Relaxed structures: P63/mmc Lu(0001) on P6/mmm SrPd5(0001)

7 cells of Lu(0001) on 3 of SrPd5(0001), with [1-540] along [1-100]; the film is strained by +0.8% and +0.8% in the plane and −0.3% along its normal. The learned potential PET-MAD placed the film on the substrate, for up to three pairs of terminations. DFT then relaxed up to 6 Å on each side of the interface, with the rest of the substrate held and the rest of the film rigid, and the same atoms of each slab alone.

The interface (Lu35Pd45Sr9), relaxed in r2SCAN+rVV10:
89
Lattice="0 9.3312 0 -8.081 -4.6656 0 0 0 38.4" pbc="T T F"
Pd -5.386 -3.104 7.402
Pd -2.693 -1.55 7.403
Pd -8.08 1.562 7.402
Pd -2.693 1.562 7.402
Pd -5.387 3.116 7.403
Pd 0.001 3.116 7.403
Sr -5.388 0.004 7.705
Sr -0.001 0.004 7.705
Sr -2.695 4.669 7.705
Pd -6.734 -2.332 9.612
Pd -4.039 -2.332 9.612
Pd -2.693 0.002 9.611
Pd -6.733 2.334 9.612
Pd -4.041 2.333 9.612
Pd -1.346 2.334 9.612
Pd -5.387 4.668 9.611
Pd 0 4.668 9.611
Pd -1.347 6.999 9.612
Pd -5.387 -3.109 11.786
Pd -2.694 -1.553 11.787
Pd -2.694 1.556 11.786
Pd -5.387 3.112 11.787
Pd 0 3.112 11.787
Pd 0 6.222 11.786
Sr -5.389 0.001 11.861
Sr -0.002 0.001 11.861
Sr -2.695 4.667 11.861
Pd -4.034 2.337 13.947
Pd -6.765 -2.369 14.014
Pd -4.061 -2.288 14.018
Pd -2.703 0.01 13.954
Pd -6.702 2.316 13.989
Pd -1.353 2.325 13.953
Pd -0.039 4.646 13.989
Pd -5.346 4.662 14.016
Pd -1.348 7.04 13.986
Sr -5.564 -0.078 15.808
Sr -7.935 4.559 15.803
Sr -2.674 4.854 15.805
Pd -2.699 1.554 16.145
Pd -8.077 1.553 16.166
Pd -2.781 -1.25 16.321
Pd -0.22 2.893 16.316
Pd -5.103 3.041 16.311
Pd -5.378 6.217 16.278
Pd -6.552 2.09 18.339
Pd -2.641 3.156 18.35
Pd -0.301 4.627 18.342
Pd -1.233 7.273 18.337
Pd -1.349 0.698 18.356
Pd -4.116 0.806 18.354
Pd -6.927 -2.664 18.55
Pd -4.228 -2.018 18.561
Pd -5.029 4.657 18.559
Lu -6.29 -0.071 19.909
Lu -7.577 3.915 19.907
Lu -2.31 5.477 19.912
Lu -2.866 -0.526 20.325
Lu -0.81 2.453 20.314
Lu -4.414 2.735 20.323
Lu -5.395 -3.114 20.761
Lu -8.064 1.553 22.81
Lu -1.061 0.273 23.101
Lu -4.585 0.788 23.104
Lu -2.373 3.587 23.11
Lu -6.942 -1.721 23.207
Lu -5.794 4.157 23.21
Lu -3.381 6.872 23.205
Lu -3.065 -0.477 25.812
Lu -6.528 0.189 25.812
Lu -0.756 2.189 25.812
Lu -4.219 2.855 25.812
Lu -7.682 3.522 25.812
Lu -1.91 5.521 25.812
Lu -5.373 6.188 25.812
Lu -6.914 -1.81 28.514
Lu -1.142 0.19 28.514
Lu -4.606 0.856 28.514
Lu -8.069 1.523 28.514
Lu -2.297 3.522 28.514
Lu -5.76 4.189 28.514
Lu -3.451 6.855 28.514
Lu -3.071 -0.487 31.127
Lu -6.534 0.179 31.127
Lu -0.762 2.179 31.127
Lu -4.225 2.845 31.127
Lu -7.689 3.512 31.127
Lu -1.917 5.511 31.127
Lu -5.38 6.178 31.127

The strained slab of P63/mmc Lu(0001) alone (Lu35), relaxed in r2SCAN+rVV10:
35
Lattice="0 9.3312 0 -8.081 -4.6656 0 0 0 24" pbc="T T F"
Lu -5.393 -3.114 6.575
Lu -3.084 -0.447 6.575
Lu -6.547 0.219 6.574
Lu -0.775 2.218 6.572
Lu -4.238 2.885 6.574
Lu -7.701 3.552 6.574
Lu -1.929 5.551 6.575
Lu -6.912 -1.793 9.263
Lu -1.139 0.207 9.263
Lu -4.603 0.873 9.263
Lu -8.066 1.54 9.263
Lu -2.294 3.539 9.263
Lu -5.757 4.206 9.263
Lu -3.448 6.872 9.264
Lu -3.077 -0.454 12.004
Lu -6.54 0.213 12.004
Lu -0.768 2.212 12.004
Lu -4.231 2.879 12.004
Lu -7.695 3.545 12.004
Lu -1.923 5.545 12.004
Lu -5.386 6.211 12.004
Lu -6.927 -1.787 14.706
Lu -1.155 0.213 14.706
Lu -4.618 0.88 14.706
Lu -2.309 3.546 14.706
Lu -5.772 4.212 14.706
Lu 0 6.212 14.706
Lu -3.463 6.878 14.706
Lu -3.083 -0.464 17.319
Lu -6.547 0.203 17.319
Lu -0.775 2.202 17.319
Lu -4.238 2.869 17.319
Lu -7.701 3.535 17.319
Lu -1.929 5.535 17.319
Lu -5.392 6.201 17.319
